Relaxed crystal structures

BeV2O6 (P-1), relaxed in r2SCAN+U:
{"group": "P-1", "cell": {"a": 7.859, "b": 7.869, "c": 7.957, "alpha": 112.66, "beta": 109.25, "gamma": 105.65}, "sites": [["Be", "2i", 0.0465, 0.2452, 0.2941], ["V", "2i", 0.2433, 0.5327, 0.7786], ["V", "2i", 0.2418, 0.2374, 0.9989], ["O", "2i", 0.1022, 0.6532, 0.7617], ["O", "2i", 0.094, 0.9966, 0.8014], ["O", "2i", 0.1907, 0.2751, 0.1917], ["O", "2i", 0.1855, 0.357, 0.5433], ["O", "2i", 0.2055, 0.4122, 0.9196], ["O", "2i", 0.5023, 0.7133, 0.9168]]}
